Relaxed point defects in WC (P-6m2)

Each is one defect in a periodic cell, named by the atoms that it adds and removes. Nearby atoms may have rearranged, and its site needn't be the most stable one. Unless it was free, the lattice is the bulk crystal's, which may come from another functional.

Ta in place of one W atom (C32TaW31), relaxed in r2SCAN:
64
Lattice="-7.2811 2.5223 -5.6716 1.4562 7.5668 -5.6716 7.2811 -2.5223 -5.6716" pbc="T T T"
C 2.929 6.717 -15.573
C 1.456 4.209 -12.761
C 0 6.726 -12.759
C 2.914 6.725 -12.759
W 1.46 2.528 -11.343
W 0 5.047 -11.343
W 2.912 5.044 -11.343
W 5.818 5.045 -11.343
W -1.454 7.566 -11.343
C 0 1.7 -9.901
C 2.911 1.681 -9.925
C -1.457 4.208 -9.925
C 1.456 4.209 -9.925
C 4.365 4.201 -9.924
C 7.266 4.195 -9.902
C -2.909 6.723 -9.925
C 0 6.726 -9.927
C 2.914 6.725 -9.927
W 0.001 0 -8.505
W 2.914 -0.003 -8.506
W -1.454 2.525 -8.507
W 1.454 2.526 -8.506
W 4.367 2.522 -8.507
W 7.277 2.524 -8.507
W -2.914 5.044 -8.508
W -0.004 5.046 -8.508
W 2.916 5.045 -8.508
W 5.824 5.04 -8.507
W -4.365 7.567 -8.507
W -1.457 7.562 -8.508
C 4.369 -0.841 -7.088
C -2.908 1.679 -7.089
C 0 1.684 -7.087
C 2.913 1.682 -7.089
C 5.824 1.686 -7.09
C -4.37 4.203 -7.09
C -1.461 4.202 -7.09
C 1.456 4.204 -7.088
C 4.372 4.201 -7.09
C -2.917 6.723 -7.09
C -0.015 6.717 -7.113
C 2.929 6.717 -7.114
W 0.001 0 -5.672
W 2.912 0 -5.672
W 5.821 0.006 -5.672
W -4.362 2.523 -5.672
W -1.457 2.522 -5.672
W 1.457 2.522 -5.672
W 4.369 2.522 -5.672
W -2.915 5.043 -5.672
W -0.003 5.038 -5.672
W 2.915 5.038 -5.672
C 4.369 -0.841 -4.255
C -2.908 1.679 -4.254
C 0 1.684 -4.256
C 2.913 1.682 -4.254
C -1.461 4.202 -4.253
C 1.456 4.204 -4.255
W 0.001 0 -2.838
W 2.914 -0.003 -2.837
W -1.454 2.525 -2.836
W 1.454 2.526 -2.837
C 0 1.7 -1.442
Ta 0 0 0
